Relaxed point defects in SnSi2O6 (C2/c)

Each is one defect in a periodic cell, named by the atoms that it adds and removes. Nearby atoms may have rearranged, and its site needn't be the most stable one. Unless it was free, the lattice is the bulk crystal's, which may come from another functional.

One interstitial B atom (BO48Si16Sn8, charge +3), loosely relaxed in r2SCAN:
73
Lattice="-9.7028 0 0.0062 -1.7914 8.9182 5.0464 1.7914 8.9182 -5.0464" pbc="T T T"
O -4.441 8.869 -4.834
O -6.983 8.326 -4.302
Si -1.759 8.476 -3.969
Sn -8.265 10.003 -3.816
O -0.049 8.137 -3.663
Si -5.402 8.193 -3.712
O -4.903 6.687 -3.518
O -0.151 11.133 -3.518
O -2.541 8.841 -2.673
O -0.556 4.518 -2.387
O -5.421 9.003 -2.327
O -0.516 13.519 -2.318
O -3.038 5.146 -1.847
O -7.968 9.482 -1.841
O -7.721 6.748 -1.664
O -3.059 13.912 -1.737
O -2.895 11.153 -1.473
Si -7.291 5.229 -1.343
Sn -4.461 12.341 -1.295
Si -7.352 14.083 -1.32
Sn -4.392 3.53 -1.244
Si -1.476 5.221 -1.248
O -1.064 6.769 -1.16
Si -6.389 9.644 -1.201
Si -2.477 9.634 -1.241
Sn -9.195 7.92 -1.125
Si -1.536 13.871 -1.143
O -5.908 2.32 -0.955
O -6.019 11.185 -0.994
O -5.766 13.978 -0.756
O -5.73 5.115 -0.742
O -0.893 9.484 -0.727
O -1.237 15.459 -0.472
O -3.516 0.426 -0.239
O -8.253 4.656 -0.174
O -3.399 8.898 -0.153
O -8.271 13.422 -0.17
O -1.439 4.471 0.178
O -6.366 8.818 0.173
O -1.434 13.021 0.202
B -2.077 15.925 0.523
O -3.5 15.737 0.65
O -3.964 12.765 0.717
O -3.921 3.86 0.752
O -8.818 8.267 0.835
O -8.545 2.239 0.885
O -8.634 11.068 0.983
O -3.748 6.601 1.144
Si -8.195 3.778 1.173
Si -8.23 12.594 1.213
Sn -5.351 14.229 1.228
Si -2.353 3.766 1.312
Sn -5.309 5.422 1.276
Si -3.369 8.139 1.263
Sn -10.155 9.882 1.298
Si -7.225 8.171 1.383
Si -2.443 12.481 1.366
O -6.807 6.651 1.612
O -2.086 10.951 1.634
O -6.638 3.858 1.773
O -6.662 12.733 1.793
O -1.802 8.246 1.861
O -9.164 4.363 2.33
O -4.309 8.856 2.376
O -9.151 13.277 2.351
O -7.169 9.03 2.737
O -9.667 9.562 3.3
O -4.554 11.361 3.401
O -9.596 6.69 3.534
Si -4.229 9.825 3.651
Sn -10.965 8.03 3.808
Si -8.093 9.714 3.869
O -2.714 9.503 4.32

One interstitial B atom (BO48Si16Sn8, charge +1), loosely relaxed in r2SCAN:
73
Lattice="-9.7028 0 0.0062 -1.7914 8.9182 5.0464 1.7914 8.9182 -5.0464" pbc="T T T"
O -7.425 8.161 -4.054
Si -1.717 8.1 -3.882
Si -5.736 8.016 -3.76
O -5.217 6.515 -3.586
Sn -8.296 10.288 -3.624
O -0.047 8.159 -3.411
O -0.15 11.384 -3.276
O -2.527 8.922 -2.783
O -7.31 12.9 -2.668
O -5.532 8.842 -2.394
O -0.581 4.47 -2.246
O -0.573 13.842 -2.217
O -3.086 5.032 -1.742
O -7.924 9.594 -1.745
O -3.062 14.124 -1.685
O -7.724 6.737 -1.557
O -2.748 11.296 -1.618
Si -2.436 9.744 -1.4
Si -7.186 13.962 -1.429
Si -7.284 5.216 -1.317
Sn -9.247 7.947 -1.257
Sn -4.399 3.46 -1.16
Si -1.525 5.247 -1.183
Si -6.302 9.619 -1.206
Sn -4.318 12.403 -1.241
O -1.125 6.794 -1.141
O -5.799 11.116 -1.091
Si -1.572 14.247 -0.973
O -0.856 9.578 -0.892
O -5.868 2.191 -0.816
O -5.73 5.063 -0.722
O -5.694 13.846 -0.713
O -3.46 9.148 -0.289
O -1.301 15.708 -0.302
O -8.216 4.566 -0.157
O -8.198 13.558 -0.214
O -6.682 17.626 0.085
O -6.265 8.871 0.211
O -1.438 4.604 0.303
O -1.465 13.22 0.254
B -0.878 16.829 0.44
O -8.766 8.352 0.691
O -8.423 2.126 0.775
O -3.911 3.974 0.839
O -8.615 11.19 0.824
O -3.966 12.714 0.795
O -3.782 6.776 0.928
O -3.914 15.496 1.047
Si -3.308 8.297 1.087
Sn -0.421 9.987 1.123
Si -8.06 3.66 1.162
Si -8.209 12.69 1.166
Sn -5.249 5.517 1.294
Si -7.23 8.194 1.328
Sn -5.401 14.259 1.298
O -1.685 8.338 1.363
Si -2.427 12.585 1.405
Si -2.374 3.993 1.472
O -6.796 6.673 1.503
O -2.006 11.062 1.581
O -6.55 3.886 1.794
O -6.667 12.695 1.835
O -9.142 13.311 2.337
O -4.093 8.919 2.379
O -7.181 9.004 2.725
O -9.066 6.485 2.971
O -9.655 9.627 3.07
Sn -10.675 7.642 3.25
O -4.619 11.158 3.729
Si -8.193 9.649 3.831
Si -4.298 9.597 3.816
O -2.876 9.295 4.735
O -5.359 8.831 4.776

One interstitial B atom (BO48Si16Sn8, charge -1), loosely relaxed in r2SCAN:
73
Lattice="-9.7028 0 0.0062 -1.7914 8.9182 5.0464 1.7914 8.9182 -5.0464" pbc="T T T"
O -4.708 8.983 -4.764
O -7.318 8.525 -4.064
Si -5.755 8.215 -3.801
Si -1.46 8.213 -3.807
Sn -8.382 10.157 -3.626
O -0.204 11.305 -3.295
O 0.011 8.576 -3.151
O -7.347 12.719 -2.783
O -2.509 8.755 -2.671
O -0.478 4.526 -2.253
O -0.56 13.722 -2.289
O -5.474 8.467 -2.237
O -3.087 13.99 -1.772
O -2.977 5.104 -1.635
O -7.756 6.698 -1.585
O -7.837 9.576 -1.643
O -2.707 11.184 -1.63
Si -7.302 5.187 -1.359
Si -7.194 13.495 -1.397
Si -2.417 9.641 -1.328
Sn -4.37 3.624 -1.243
Sn -9.212 7.976 -1.238
Sn -4.254 12.305 -1.218
Si -1.58 14.323 -1.161
Si -1.429 5.222 -1.134
Si -6.25 9.439 -1.148
O -5.641 10.899 -1.146
O -1.409 15.898 -1.043
O -5.867 2.333 -0.895
O -1.004 6.751 -0.93
O -5.69 13.629 -0.872
O -5.749 5.154 -0.744
O -0.881 9.507 -0.702
B -7.972 15.745 -0.749
O -8.196 13.004 -0.251
O -8.191 4.491 -0.196
O -3.444 9.101 -0.189
O -1.389 13.514 0.222
O -1.351 4.452 0.292
O -6.292 8.764 0.316
O -7.587 15.604 0.554
O -8.459 2.025 0.736
O -3.844 12.787 0.743
O -3.915 3.987 0.787
O -8.825 8.254 0.797
O -3.904 6.793 1.007
O -3.297 15.569 1.027
Si -8.039 3.523 1.082
Si -3.455 8.304 1.223
O -8.507 10.924 1.158
Sn -5.331 5.461 1.292
Sn -0.456 9.878 1.281
Si -8.112 12.462 1.276
Si -2.308 12.748 1.333
Sn -5.166 14.639 1.267
Si -2.375 3.91 1.415
Si -7.295 8.137 1.437
O -1.856 11.224 1.454
O -6.895 6.602 1.642
O -6.548 3.764 1.733
O -1.899 8.435 1.799
O -6.609 12.649 1.845
O -9.092 13.28 2.297
O -4.359 9.024 2.362
O -7.306 8.915 2.855
O -9.422 6.091 3.249
O -9.75 9.735 3.279
O -4.682 11.302 3.604
Si -4.341 9.777 3.792
Sn -1.612 8.204 3.865
Si -8.218 9.781 3.904
O -2.796 9.754 4.396
O -5.255 9.076 4.927

One interstitial B atom (BO48Si16Sn8, atomic moments summing to 0.9 μB), loosely relaxed in r2SCAN:
73
Lattice="-9.7028 0 0.0062 -1.7914 8.9182 5.0464 1.7914 8.9182 -5.0464" pbc="T T T"
O -7.409 8.024 -4.099
Si -1.704 8.084 -3.887
Si -5.773 7.983 -3.765
O -5.214 6.485 -3.59
Sn -8.3 10.502 -3.603
O -0.058 8.124 -3.416
O -0.277 11.499 -3.078
O -2.518 8.909 -2.787
O -7.267 12.878 -2.692
O -5.537 8.782 -2.382
O -0.569 4.465 -2.249
O -3.067 5.02 -1.743
O -7.905 9.578 -1.684
O -3.08 14.136 -1.681
O -7.709 6.743 -1.564
O -2.749 11.301 -1.641
Si -2.426 9.753 -1.419
Si -7.177 13.931 -1.439
Si -7.274 5.226 -1.331
Sn -9.223 7.981 -1.307
Si -1.505 5.247 -1.177
Si -6.297 9.586 -1.205
Sn -4.313 12.4 -1.245
Sn -4.387 3.448 -1.148
O -1.083 6.786 -1.128
O -5.769 11.083 -1.098
Si -1.596 14.28 -0.967
O -0.862 9.577 -0.885
O -5.86 2.182 -0.808
O -5.724 5.067 -0.739
O -5.694 13.82 -0.706
O -3.47 9.18 -0.311
O -1.328 15.71 -0.291
O -8.199 4.598 -0.155
O -8.191 13.501 -0.234
O -6.686 17.598 0.092
O -6.243 8.863 0.235
O -1.47 13.212 0.23
O -1.447 4.596 0.309
B -0.873 16.86 0.439
O -8.775 8.34 0.686
O -8.237 2.122 0.761
O -3.93 4.036 0.824
O -3.96 12.706 0.798
O -3.809 6.812 0.883
O -8.614 11.168 0.857
Si -7.99 3.655 1.136
Si -3.337 8.331 1.067
Sn -0.424 9.961 1.13
O -3.92 15.481 1.053
Si -8.201 12.67 1.168
Sn -5.259 5.555 1.286
Si -7.244 8.208 1.333
Sn -5.403 14.247 1.301
O -1.721 8.356 1.358
Si -2.417 12.584 1.397
Si -2.414 4.059 1.501
O -6.811 6.687 1.526
O -1.996 11.064 1.571
O -6.508 3.93 1.799
O -6.66 12.676 1.842
O -4.154 8.95 2.335
O -9.138 13.312 2.326
O -7.211 9.013 2.73
O -2.392 5.059 2.808
O -9.068 6.458 2.985
O -9.677 9.623 3.085
Sn -10.709 7.601 3.254
Si -4.293 9.562 3.819
O -4.613 11.135 3.773
Si -8.219 9.644 3.853
O -2.882 9.202 4.654
O -5.38 8.803 4.766

One interstitial B atom (BO48Si16Sn8, charge +2, atomic moments summing to 0.8 μB), loosely relaxed in r2SCAN:
73
Lattice="-9.7028 0 0.0062 -1.7914 8.9182 5.0464 1.7914 8.9182 -5.0464" pbc="T T T"
O -7.361 8.137 -4.178
Si -1.701 8.073 -3.895
Si -5.691 8.006 -3.756
O -5.192 6.504 -3.587
Sn -8.304 10.328 -3.638
O -0.012 8.085 -3.462
O -0.184 11.366 -3.272
O -2.486 8.892 -2.777
O -7.333 12.978 -2.679
O -5.523 8.84 -2.398
O -0.578 4.464 -2.25
O -0.55 13.834 -2.24
O -7.932 9.565 -1.793
O -3.082 5.039 -1.743
O -3.057 14.123 -1.689
O -7.709 6.742 -1.599
O -2.757 11.277 -1.611
Si -2.43 9.727 -1.4
Si -7.23 13.949 -1.376
Si -7.284 5.22 -1.32
Sn -9.239 7.925 -1.261
Sn -4.404 3.477 -1.152
Si -1.52 5.235 -1.185
Si -6.315 9.612 -1.222
Sn -4.332 12.392 -1.244
O -1.121 6.786 -1.127
O -5.834 11.118 -1.106
Si -1.555 14.237 -1.016
O -0.853 9.552 -0.874
O -5.883 2.209 -0.822
O -5.735 5.077 -0.715
O -5.715 13.853 -0.719
O -1.118 15.757 -0.493
O -3.438 9.122 -0.279
O -8.229 13.509 -0.183
O -8.228 4.611 -0.149
O -6.647 17.624 0.088
O -6.288 8.853 0.192
O -1.436 4.573 0.291
O -1.462 13.299 0.273
B -0.853 16.837 0.421
O -8.789 8.335 0.706
O -8.431 2.165 0.78
O -3.927 3.982 0.841
O -3.961 12.703 0.783
O -8.571 11.145 0.87
O -3.804 6.773 0.963
O -3.882 15.467 1.017
Si -3.348 8.293 1.105
Sn -0.41 9.988 1.111
Si -8.075 3.705 1.166
Si -8.197 12.658 1.203
Sn -5.281 5.52 1.3
Si -7.24 8.198 1.33
Sn -5.383 14.244 1.298
Si -2.418 12.598 1.392
Si -2.387 3.982 1.454
O -6.837 6.671 1.544
O -1.719 8.324 1.466
O -1.981 11.074 1.546
O -6.563 3.893 1.8
O -6.653 12.689 1.848
O -4.123 8.949 2.376
O -9.143 13.277 2.36
O -7.192 9.021 2.718
O -9.207 6.529 3.14
O -9.676 9.599 3.103
Sn -10.697 7.765 3.289
Si -4.315 9.618 3.817
Si -8.174 9.658 3.846
O -4.621 11.177 3.759
O -2.859 9.304 4.716
O -5.348 8.822 4.775

One interstitial F atom (FO48Si16Sn8, charge -1), loosely relaxed in r2SCAN:
73
Lattice="-9.7028 0 0.0062 -1.7914 8.9182 5.0464 1.7914 8.9182 -5.0464" pbc="T T T"
O -4.484 8.825 -4.836
O -6.999 8.347 -4.304
Si -1.549 8.161 -3.85
Sn -8.333 9.926 -3.793
Si -5.451 8.148 -3.728
O -5.051 6.61 -3.532
O -0.116 11.178 -3.451
O 0.021 8.318 -3.282
O -2.467 8.841 -2.708
O -0.574 4.506 -2.317
O -5.39 8.928 -2.317
O -0.506 13.537 -2.273
O -3.054 5.088 -1.762
O -7.875 9.547 -1.793
O -3.031 13.983 -1.767
O -2.842 11.183 -1.593
O -7.707 6.731 -1.542
Si -7.277 5.206 -1.336
Sn -9.223 7.968 -1.266
Si -2.422 9.673 -1.323
Sn -4.327 12.427 -1.26
Si -7.274 14.08 -1.322
Sn -4.4 3.494 -1.192
Si -1.491 5.223 -1.19
Si -6.308 9.666 -1.207
Si -1.412 14.292 -1.111
O -5.922 2.245 -0.961
O -1.051 6.749 -1.027
O -5.853 11.183 -1.028
O -5.734 5.065 -0.713
O -0.858 9.546 -0.737
O -5.7 14.009 -0.745
O -8.223 4.509 -0.221
O -3.354 9.041 -0.178
O -8.088 13.198 -0.242
F -0.107 14.949 -0.024
O -1.61 13.245 0.138
O -1.439 4.463 0.23
O -6.314 8.879 0.199
O -8.797 8.283 0.739
O -3.912 3.886 0.793
O -3.857 6.739 0.824
O -4.009 12.702 0.793
O -8.573 2.191 0.981
O -3.759 15.547 1.002
O -8.612 11.036 1.103
Si -8.153 3.718 1.184
Si -3.365 8.207 1.218
Si -8.161 12.562 1.225
Sn -5.258 5.463 1.316
Si -7.238 8.176 1.326
Sn -0.465 9.84 1.309
Si -2.429 12.598 1.342
Sn -5.297 14.32 1.275
Si -2.348 3.788 1.397
O -6.822 6.65 1.528
O -1.965 11.092 1.582
O -6.602 3.852 1.772
O -1.789 8.296 1.777
O -6.617 12.724 1.842
O -9.093 4.409 2.299
O -4.308 9.03 2.254
O -9.098 13.326 2.307
O -7.206 8.966 2.729
O -9.713 9.468 3.303
O -9.531 6.68 3.533
O -3.26 6.974 3.504
O -4.643 11.225 3.625
Si -4.244 9.679 3.727
Sn -1.437 7.816 3.827
Si -8.154 9.638 3.862
O -2.689 9.536 4.319
O -5.182 8.962 4.843

One interstitial F atom (FO48Si16Sn8, charge +1), loosely relaxed in r2SCAN:
73
Lattice="-9.7028 0 0.0062 -1.7914 8.9182 5.0464 1.7914 8.9182 -5.0464" pbc="T T T"
O -4.524 8.862 -4.828
O -7.014 8.288 -4.273
Si -1.591 8.372 -3.784
Si -5.442 8.182 -3.684
Sn -8.337 9.894 -3.738
O -0.184 11.088 -3.597
O -5.015 6.656 -3.485
O -0.045 8.403 -3.194
O -2.573 8.938 -2.656
O -0.538 4.604 -2.394
O -0.479 13.367 -2.377
O -5.42 8.997 -2.298
O -3.048 5.089 -1.817
O -3.011 13.901 -1.835
O -7.911 9.551 -1.741
O -7.733 6.75 -1.54
O -2.87 11.221 -1.43
Sn -4.385 3.489 -1.279
Si -7.307 5.223 -1.336
Sn -4.427 12.409 -1.28
Si -7.312 14.125 -1.341
Si -1.482 5.239 -1.241
Sn -9.254 7.966 -1.215
Si -6.35 9.671 -1.155
Si -2.484 9.689 -1.229
Si -1.47 13.909 -1.249
O -0.959 15.478 -1.066
O -5.907 2.285 -0.972
O -1.099 6.769 -1.003
O -5.941 11.202 -0.948
O -5.739 5.084 -0.761
O -5.742 14.021 -0.753
O -0.914 9.545 -0.689
O -8.238 4.53 -0.208
O -8.235 13.446 -0.201
O -3.418 8.989 -0.118
F -2.372 15.622 -0.02
O -1.422 4.4 0.134
O -6.306 8.85 0.228
O -1.386 13.155 0.158
O -3.928 3.848 0.702
O -3.928 12.844 0.71
O -8.807 8.306 0.782
O -8.611 2.183 0.976
O -3.746 6.62 1.027
O -8.626 11.106 0.992
O -3.872 15.733 1.07
Si -8.198 3.715 1.178
Si -2.36 3.699 1.239
Sn -5.296 5.423 1.234
Si -8.216 12.634 1.191
Si -3.36 8.151 1.257
Sn -10.153 9.908 1.293
Si -2.385 12.611 1.325
Sn -5.335 14.316 1.254
Si -7.239 8.163 1.357
O -6.817 6.634 1.562
O -2.012 11.087 1.619
O -6.636 3.835 1.766
O -1.793 8.303 1.834
O -6.646 12.753 1.771
O -9.127 4.394 2.319
O -9.14 13.333 2.316
O -4.305 8.784 2.412
O -7.193 8.971 2.751
O -9.682 9.568 3.292
O -4.619 11.22 3.445
O -9.542 6.732 3.501
Si -4.255 9.693 3.741
Sn -10.986 8.019 3.81
Si -8.112 9.678 3.875
O -2.71 9.46 4.355
O -5.25 9.149 4.909

One interstitial F atom (FO48Si16Sn8, atomic moments summing to 0.9 μB), loosely relaxed in r2SCAN:
73
Lattice="-9.7028 0 0.0062 -1.7914 8.9182 5.0464 1.7914 8.9182 -5.0464" pbc="T T T"
O -4.476 8.862 -4.843
O -6.979 8.356 -4.307
Si -1.544 8.159 -3.856
Sn -8.34 9.911 -3.769
Si -5.425 8.18 -3.723
O -5.021 6.644 -3.531
O -0.146 11.146 -3.474
O 0.021 8.31 -3.279
O -2.481 8.816 -2.717
O -0.559 4.497 -2.331
O -5.389 8.968 -2.318
O -0.5 13.504 -2.295
O -3.041 5.101 -1.769
O -7.889 9.538 -1.777
O -3.039 13.933 -1.769
O -2.889 11.146 -1.553
O -7.698 6.747 -1.534
Si -7.277 5.221 -1.329
Sn -9.229 7.959 -1.259
Si -2.444 9.636 -1.33
Si -7.28 14.102 -1.325
Sn -4.381 3.513 -1.225
Si -1.473 5.208 -1.199
Si -6.325 9.661 -1.194
Sn -4.376 12.393 -1.249
Si -1.454 14.155 -1.148
O -5.904 2.281 -0.979
O -1.045 6.734 -1.012
O -5.914 11.189 -0.994
O -5.721 5.094 -0.717
O -0.884 9.527 -0.736
O -5.711 14.007 -0.749
O -8.215 4.526 -0.209
O -3.379 8.931 -0.212
O -8.15 13.315 -0.218
F -0.245 15.073 -0.071
O -1.557 13.181 0.145
O -1.429 4.43 0.212
O -6.292 8.853 0.2
O -8.79 8.298 0.746
O -3.917 3.884 0.773
O -3.999 12.71 0.78
O -8.606 2.196 0.974
O -3.731 15.542 0.964
O -3.775 6.678 1.103
O -8.6 11.077 1.055
Si -8.181 3.718 1.186
Si -3.343 8.222 1.227
Si -8.163 12.604 1.219
Sn -5.298 5.417 1.304
Si -7.23 8.174 1.332
Sn -10.139 9.875 1.282
Si -2.432 12.57 1.343
Sn -5.283 14.341 1.263
Si -2.352 3.759 1.363
O -6.813 6.647 1.55
O -1.992 11.052 1.576
O -6.625 3.833 1.782
O -1.777 8.313 1.796
O -6.613 12.756 1.819
O -9.113 4.412 2.308
O -4.288 8.997 2.285
O -9.1 13.339 2.317
O -7.186 8.982 2.725
O -9.683 9.518 3.282
O -9.529 6.705 3.514
O -3.263 6.911 3.523
O -4.623 11.239 3.594
Si -4.242 9.698 3.736
Sn -11.04 7.927 3.81
Si -8.121 9.671 3.856
O -2.686 9.495 4.322
O -5.176 8.98 4.847

One interstitial S atom (O48SSi16Sn8, charge -2), loosely relaxed in r2SCAN:
73
Lattice="-9.7028 0 0.0062 -1.7914 8.9182 5.0464 1.7914 8.9182 -5.0464" pbc="T T T"
O -4.386 8.912 -4.775
O -6.859 8.512 -4.237
Si -1.551 8.174 -3.789
Sn -8.306 9.898 -3.777
Si -5.354 8.247 -3.656
O -4.989 6.691 -3.493
O -0.133 11.111 -3.545
O -0.023 8.42 -3.163
O -2.505 8.724 -2.604
O -0.544 4.584 -2.44
O -0.509 13.393 -2.336
O -5.305 8.993 -2.219
O -3.024 5.074 -1.8
O -7.851 9.553 -1.76
O -3.076 13.972 -1.817
O -2.989 11.03 -1.592
O -7.703 6.748 -1.524
Si -7.299 5.213 -1.348
Sn -4.339 12.405 -1.264
Si -7.254 14.134 -1.317
Si -1.461 14.229 -1.263
Sn -4.39 3.5 -1.249
Si -1.451 5.208 -1.248
Sn -9.219 7.997 -1.212
Si -2.479 9.564 -1.208
Si -6.302 9.699 -1.155
O -5.91 2.273 -1.004
O -1.004 6.716 -0.981
O -5.922 11.241 -0.993
O -5.759 5.034 -0.753
O -0.866 9.563 -0.701
O -5.691 14.014 -0.743
O -8.253 4.54 -0.226
O -8.125 13.31 -0.233
O -1.624 12.94 -0.079
O -3.264 8.943 0.023
O -1.429 4.383 0.142
O -6.306 8.926 0.253
S -0.61 15.278 0.331
O -4 6.725 0.567
O -3.92 3.845 0.735
O -8.776 8.312 0.773
O -4.008 12.71 0.775
O -8.617 2.251 1.007
O -8.614 11.068 1.047
O -3.757 15.569 0.984
Si -8.183 3.764 1.187
Si -8.178 12.594 1.2
Si -2.351 3.716 1.309
Sn -5.29 5.44 1.253
Sn -10.172 9.88 1.346
Si -2.406 12.57 1.268
Sn -5.283 14.349 1.259
Si -3.311 7.945 1.419
Si -7.222 8.185 1.358
O -6.837 6.648 1.526
O -1.967 11.102 1.717
O -6.626 3.856 1.762
O -1.674 8.302 1.816
O -6.629 12.765 1.804
O -9.105 4.477 2.299
O -4.302 8.931 2.322
O -9.122 13.3 2.315
O -7.175 8.949 2.775
O -3.129 6.831 2.867
O -9.67 9.508 3.337
O -9.436 6.748 3.562
O -4.656 11.2 3.573
Si -4.236 9.664 3.744
Sn -1.409 7.82 3.834
Si -8.123 9.654 3.888
O -2.679 9.533 4.327
O -5.155 8.989 4.91

One interstitial S atom (O48SSi16Sn8), loosely relaxed in r2SCAN:
73
Lattice="-9.7028 0 0.0062 -1.7914 8.9182 5.0464 1.7914 8.9182 -5.0464" pbc="T T T"
O -4.476 8.836 -4.879
O -6.972 8.529 -4.276
Si -1.581 8.132 -3.875
Sn 1.266 9.944 -3.827
Si -5.449 8.708 -3.61
O -0.27 11.102 -3.488
O -0.014 8.298 -3.308
O -2.517 8.883 -2.786
O -5.06 7.496 -2.583
O -5.433 9.844 -2.462
O -0.551 4.439 -2.352
O -0.551 13.46 -2.346
O -3.045 4.984 -1.802
O -7.767 6.624 -1.754
O -7.937 9.57 -1.818
O -3.058 13.96 -1.821
O -2.887 11.166 -1.524
Si -7.315 5.117 -1.417
Si -2.46 9.632 -1.359
Sn -4.397 3.42 -1.265
Sn 0.471 7.882 -1.341
Sn -4.433 12.366 -1.325
Si -7.286 14.086 -1.323
Si -1.484 5.145 -1.231
Si -6.448 9.921 -1.16
Si -1.506 14.117 -1.216
O -5.925 2.212 -0.97
O -1.068 6.677 -1.046
O -1.08 15.641 -0.966
O -5.766 5 -0.777
O -0.901 9.46 -0.79
O -5.686 14.017 -0.847
O -6.089 11.414 -0.717
O -8.277 4.636 -0.201
O -3.387 8.919 -0.239
O -8.145 13.369 -0.125
O -6.311 8.886 0.075
O -1.451 4.361 0.182
O -1.434 13.296 0.171
O -3.968 3.827 0.727
O -8.785 8.222 0.664
O -3.916 12.702 0.686
O -8.771 2.287 0.809
O -8.617 10.941 0.839
O -3.755 6.592 0.963
O -3.78 15.514 1.033
Si -8.261 3.757 1.142
Sn -5.301 5.391 1.214
Si -3.346 8.121 1.162
Si -7.213 8.173 1.229
Sn -0.462 9.786 1.21
Si -8.155 12.421 1.209
Sn -5.238 14.198 1.213
Si -2.411 3.723 1.316
Si -2.356 12.573 1.286
O -6.776 6.66 1.442
O -1.951 11.044 1.475
S -7.354 15.153 1.504
O -6.687 3.815 1.731
O -1.796 8.25 1.778
O -6.603 12.439 1.789
O -9.174 4.353 2.335
O -4.304 8.819 2.269
O -9.162 12.999 2.37
O -7.19 8.96 2.642
O -9.678 9.47 3.222
O -9.575 6.668 3.48
O -4.654 11.127 3.546
Si -4.265 9.591 3.682
Sn -11.035 7.938 3.823
Si -8.116 9.621 3.789
O -2.708 9.485 4.273
O -5.207 8.873 4.787

One interstitial S atom (O48SSi16Sn8, charge +2), loosely relaxed in r2SCAN:
73
Lattice="-9.7028 0 0.0062 -1.7914 8.9182 5.0464 1.7914 8.9182 -5.0464" pbc="T T T"
O -4.65 8.879 -4.842
O -7.07 8.045 -4.056
Si -1.607 8.212 -3.841
Sn 1.277 9.99 -3.737
S -7.858 6.554 -3.634
Si -5.332 8.149 -3.605
O -4.907 6.647 -3.389
O -0.234 11.172 -3.449
O -0.077 8.458 -3.205
O -2.588 8.862 -2.726
O -0.491 4.541 -2.357
O -0.536 13.546 -2.366
O -5.396 9.026 -2.28
O -7.746 6.565 -1.892
O -3.004 5.04 -1.791
O -7.898 9.487 -1.774
O -3.051 14.035 -1.797
O -2.872 11.241 -1.57
Si -7.249 4.991 -1.36
Sn -4.327 3.447 -1.273
Sn 0.375 8.021 -1.252
Si -2.507 9.707 -1.348
Sn -4.407 12.431 -1.276
Si -7.298 14.109 -1.302
Si -1.447 5.182 -1.217
Si -6.346 9.701 -1.152
Si -1.496 14.143 -1.219
O -5.88 2.239 -1.022
O -1.043 6.717 -1.003
O -5.962 11.236 -0.978
O -1.005 15.657 -0.924
O -5.724 5.036 -0.785
O -0.938 9.564 -0.758
O -5.729 14.014 -0.733
O -8.251 4.553 -0.2
O -3.449 9.055 -0.206
O -8.201 13.333 -0.204
O -1.401 4.381 0.18
O -6.311 8.859 0.217
O -1.421 13.333 0.176
O -3.938 3.878 0.717
O -8.815 8.255 0.714
O -3.918 12.763 0.721
O -3.784 6.667 0.934
O -8.495 10.962 0.933
O -8.63 2.185 0.99
O -3.726 15.585 0.992
Si -3.382 8.194 1.148
Si -8.207 3.725 1.209
Sn -5.284 5.427 1.239
Sn -0.436 9.921 1.218
Si -8.1 12.492 1.162
Si -2.383 3.782 1.314
Si -7.251 8.139 1.321
Si -2.363 12.636 1.303
Sn -5.222 14.325 1.263
O -6.856 6.598 1.422
O -1.952 11.113 1.526
O -1.787 8.308 1.681
O -6.639 3.844 1.763
O -6.578 12.724 1.778
O -9.136 4.44 2.317
O -9.115 13.05 2.334
O -4.246 8.825 2.362
O -7.23 8.874 2.751
O -9.716 9.535 3.238
O -4.562 11.188 3.524
O -9.53 6.73 3.63
Sn -1.343 7.971 3.624
Si -4.213 9.648 3.741
Si -8.145 9.647 3.835
O -2.64 9.477 4.366
O -5.198 9.019 4.858

One interstitial S atom (O48SSi16Sn8, charge +4), loosely relaxed in r2SCAN:
73
Lattice="-9.7028 0 0.0062 -1.7914 8.9182 5.0464 1.7914 8.9182 -5.0464" pbc="T T T"
O -4.541 8.89 -4.838
O -7.041 8.397 -4.328
Sn 1.132 9.679 -3.899
Si -5.471 8.099 -3.795
Si -1.612 8.09 -3.835
O -5.127 6.558 -3.65
O -0.197 11.021 -3.39
O -6.964 11.197 -3.288
O -0.05 8.186 -3.147
O -2.546 8.836 -2.733
O -0.538 13.406 -2.35
O -0.579 4.546 -2.326
O -5.356 8.751 -2.316
O -2.984 14.13 -1.857
O -3.123 4.983 -1.751
O -7.918 9.708 -1.761
S -7.335 11.072 -1.643
O -2.932 11.225 -1.597
O -7.857 6.612 -1.436
Si -2.424 9.74 -1.427
Sn -4.463 3.435 -1.271
Si -7.396 5.075 -1.323
Sn -4.238 12.655 -1.252
Si -7.291 14.307 -1.264
Si -1.569 5.076 -1.163
Si -1.415 14.181 -1.237
Sn 0.265 7.71 -1.135
O -1.001 15.713 -1.092
O -5.991 2.253 -1.034
O -5.829 10.861 -1.015
O -5.825 5.016 -0.759
O -1.293 6.627 -0.839
Si -5.28 9.214 -0.832
O -0.972 9.456 -0.734
O -5.757 13.944 -0.707
O -3.663 9.116 -0.294
O -8.287 4.235 -0.216
O -8.281 13.591 -0.205
O -1.447 4.182 0.171
O -1.488 13.404 0.168
O -6.185 8.628 0.284
O -3.981 3.81 0.744
O -8.78 8.34 0.703
O -8.594 11.168 0.741
O -3.956 12.734 0.744
O -3.801 6.701 0.791
O -3.827 15.498 1.013
Si -8.245 12.7 1.148
Sn -5.267 5.442 1.175
Si -3.36 8.161 1.201
Sn -10.101 9.983 1.22
Si -2.426 3.633 1.333
Si -8.195 3.894 1.322
Si -2.366 12.677 1.317
Sn -5.345 14.292 1.327
Si -7.268 8.05 1.368
O -1.96 11.135 1.445
O -6.918 6.498 1.535
O -1.801 8.367 1.65
O -6.695 12.739 1.754
O -6.647 3.831 1.854
O -9.147 4.684 2.323
O -4.315 8.825 2.294
O -9.233 13.229 2.306
O -7.202 8.912 2.721
O -9.705 9.589 3.206
O -4.734 11.147 3.49
O -9.388 6.933 3.582
Sn -1.309 8.025 3.668
Si -4.296 9.641 3.683
Si -8.14 9.635 3.826
O -2.688 9.579 4.207
O -5.1 8.918 4.886
